Relaxed structures from a DFT study of gaseous AlBr3(C2H4); name: tribromo(ethylene)aluminium

They can include metastable forms and fragments. An ion may have rearranged or come apart. Learned potentials proposed many of the starting structures.

The neutral form of AlBr3(C2H4) (1 Al, 3 Br, 2 C and 4 H atoms, singlet), relaxed in ωB97X-D3(BJ):
10
pbc="F F F"
Al -0.186 1.056 0.828
Br -1.111 2.42 -0.707
Br -1.553 0.201 2.398
Br 1.915 1.521 1.482
C 0.764 -0.629 -0.819
C -0.453 -1.092 -0.501
H 0.896 0.143 -1.57
H 1.659 -1.026 -0.355
H -0.585 -1.881 0.23
H -1.347 -0.712 -0.986

The cation of AlBr3(C2H4) (1 Al, 3 Br, 2 C and 4 H atoms, charge +1, doublet), relaxed in ωB97X-D3(BJ):
10
pbc="F F F"
Al 0.026 0.843 0.815
Br -0.648 2.751 -0.314
Br -2.19 1.061 1.458
Br 1.757 0.669 2.146
C 0.517 -0.469 -1.089
C -0.178 -1.265 -0.251
H 0.038 0.009 -1.938
H 1.595 -0.347 -0.983
H 0.32 -1.803 0.555
H -1.238 -1.449 -0.399

The anion of AlBr3(C2H4) (1 Al, 3 Br, 2 C and 4 H atoms, charge -1, doublet), relaxed in ωB97X-D3(BJ):
10
pbc="F F F"
Al 0.526 0.949 -0.574
Br -0.35 2.36 -2.216
Br 1.154 2.25 1.253
Br 2.413 -0.101 -1.446
C -0.27 -1.282 0.978
C -0.841 -0.396 -0.042
H -0.205 -0.948 2.008
H 0.4 -2.083 0.683
H -1.121 -0.923 -0.962
H -1.705 0.174 0.318

The neutral form of AlBr2(C2H4) (1 Al, 2 Br, 2 C and 4 H atoms, doublet), relaxed in ωB97X-D3(BJ):
9
pbc="F F F"
Al -1.098 -0.06 0.258
Br -2.638 0.341 -1.321
Br -1.724 -0.593 2.343
C 0.773 -0.656 -0.363
C 0.778 0.745 -0.001
H 0.754 -0.934 -1.412
H 1.19 -1.384 0.326
H 0.768 1.496 -0.785
H 1.197 1.045 0.955

The cation of AlBr2(C2H4) (1 Al, 2 Br, 2 C and 4 H atoms, charge +1, singlet), relaxed in ωB97X-D3(BJ):
9
pbc="F F F"
Al -1.308 -0.14 0.286
Br -2.503 0.26 -1.486
Br -1.558 -0.685 2.376
C 0.9 -0.563 -0.356
C 0.841 0.746 -0.026
H 0.746 -0.89 -1.383
H 1.179 -1.315 0.381
H 0.635 1.505 -0.779
H 1.069 1.081 0.985

The anion of AlBr2(C2H4) (1 Al, 2 Br, 2 C and 4 H atoms, charge -1, singlet), relaxed in ωB97X-D3(BJ):
9
pbc="F F F"
Al -1.059 0.001 0.088
Br -2.573 0.456 -1.632
Br -2.274 -0.461 2.028
C 0.671 -0.775 -0.249
C 0.703 0.777 0.137
H 1.044 -0.986 -1.253
H 1.172 -1.416 0.479
H 1.078 1.417 -0.664
H 1.237 0.988 1.065
